Relaxed structures: Fm-3m Pt(111) on Fm-3m Ni(111)

7 cells of Pt(111) on 9 of Ni(111), with [3-1-2] along [10-1]; the film is strained by −0.1% and −0.1% in the plane and +0.3% along its normal. The learned potential PET-MAD placed the film on the substrate, for up to three pairs of terminations. DFT then relaxed up to 6 Å on each side of the interface, with the rest of the substrate held and the rest of the film rigid, and the same atoms of each slab alone.

The interface (Ni54Pt42), relaxed in r2SCAN+rVV10:
96
Lattice="7.3588 0 0 -3.6794 6.3729 0 0 0 38.4" pbc="T T F"
Ni 1.226 0.708 7.379
Ni 3.679 0.708 7.379
Ni 6.132 0.708 7.379
Ni 0 2.832 7.379
Ni 2.453 2.832 7.379
Ni 4.906 2.832 7.379
Ni -1.226 4.957 7.379
Ni 1.227 4.957 7.379
Ni 3.679 4.957 7.379
Ni 0 1.416 9.382
Ni 2.453 1.416 9.382
Ni 4.906 1.416 9.382
Ni -1.226 3.541 9.382
Ni 1.226 3.541 9.382
Ni 3.679 3.541 9.382
Ni -2.453 5.665 9.382
Ni 0 5.665 9.382
Ni 2.453 5.665 9.382
Ni 0 0 11.384
Ni 2.453 0 11.384
Ni 4.906 0 11.384
Ni -1.226 2.124 11.384
Ni 1.226 2.124 11.384
Ni 3.679 2.124 11.384
Ni -2.453 4.249 11.384
Ni 0 4.249 11.384
Ni 2.453 4.249 11.384
Ni 1.219 0.706 13.396
Ni 3.675 0.718 13.395
Ni 6.125 0.706 13.395
Ni -0.007 2.829 13.385
Ni 2.455 2.832 13.384
Ni 4.912 2.832 13.394
Ni -1.227 4.963 13.397
Ni 1.223 4.964 13.384
Ni 3.684 4.955 13.394
Ni 1.221 3.543 15.348
Ni -0.03 1.413 15.4
Ni 2.439 1.415 15.397
Ni 4.906 1.42 15.423
Ni -1.225 3.547 15.399
Ni 3.694 3.517 15.389
Ni -2.451 5.662 15.419
Ni 0.011 5.696 15.396
Ni 2.461 5.661 15.389
Ni 1.168 2.149 17.319
Ni 2.463 4.202 17.298
Ni 0.033 4.302 17.317
Ni 3.618 2.067 17.422
Ni 4.887 4.241 17.425
Ni -3.656 6.369 17.425
Ni -1.227 6.364 17.436
Ni 1.307 6.359 17.425
Ni -1.246 2.195 17.454
Pt 3.849 0.118 19.624
Pt 6.502 0.992 19.617
Pt 1.826 1.943 19.643
Pt 4.444 2.874 19.614
Pt -0.318 3.707 19.641
Pt -2.43 5.586 19.609
Pt 2.279 4.687 19.657
Pt 2.312 0.411 21.943
Pt 4.938 1.328 21.92
Pt 0.218 2.226 21.933
Pt 2.846 3.156 21.934
Pt -1.896 4.062 21.936
Pt 0.722 4.965 21.936
Pt 3.366 5.886 21.94
Pt 0.738 0.722 24.213
Pt 3.369 1.636 24.201
Pt -1.361 2.541 24.198
Pt 1.266 3.454 24.203
Pt 3.896 4.364 24.21
Pt -0.837 5.276 24.214
Pt 1.787 6.185 24.2
Pt 3.897 0.118 26.458
Pt 6.526 1.028 26.458
Pt 1.795 1.939 26.458
Pt 4.423 2.849 26.458
Pt -0.308 3.76 26.458
Pt 2.321 4.67 26.458
Pt -2.41 5.581 26.458
Pt 2.321 0.421 28.712
Pt 4.949 1.332 28.712
Pt 0.219 2.242 28.712
Pt 2.847 3.152 28.712
Pt -1.884 4.063 28.712
Pt 0.744 4.973 28.712
Pt 3.373 5.884 28.712
Pt 0.741 0.725 31.004
Pt 3.369 1.635 31.004
Pt -1.361 2.546 31.004
Pt 1.267 3.456 31.004
Pt 3.895 4.367 31.004
Pt -0.836 5.277 31.004
Pt 1.792 6.187 31.004

The strained slab of Fm-3m Pt(111) alone (Pt42), relaxed in r2SCAN+rVV10:
42
Lattice="7.3588 0 0 -3.6794 6.3729 0 0 0 25.6" pbc="T T F"
Pt 3.898 0.132 7.13
Pt 6.526 1.043 7.129
Pt 1.796 1.953 7.129
Pt 4.424 2.864 7.129
Pt -0.306 3.774 7.131
Pt 2.322 4.685 7.129
Pt -2.409 5.594 7.13
Pt 2.325 0.428 9.422
Pt 4.953 1.339 9.422
Pt 0.222 2.25 9.422
Pt 2.851 3.16 9.422
Pt -1.879 4.07 9.422
Pt 0.749 4.981 9.423
Pt 3.377 5.891 9.422
Pt 0.751 0.728 11.673
Pt 3.379 1.639 11.674
Pt -1.352 2.549 11.674
Pt 1.276 3.46 11.674
Pt 3.906 4.37 11.674
Pt -0.825 5.28 11.674
Pt 1.803 6.191 11.675
Pt 3.909 0.12 13.925
Pt 6.537 1.031 13.925
Pt 1.807 1.941 13.925
Pt 4.435 2.852 13.925
Pt -0.296 3.762 13.925
Pt 2.332 4.672 13.925
Pt -2.398 5.583 13.925
Pt 2.333 0.423 16.179
Pt 4.961 1.334 16.179
Pt 0.23 2.244 16.179
Pt 2.859 3.155 16.179
Pt -1.872 4.065 16.179
Pt 0.756 4.976 16.179
Pt 3.384 5.886 16.179
Pt 0.753 0.727 18.471
Pt 3.381 1.638 18.471
Pt -1.35 2.548 18.471
Pt 1.278 3.458 18.471
Pt 3.907 4.369 18.471
Pt -0.824 5.279 18.471
Pt 1.804 6.19 18.471
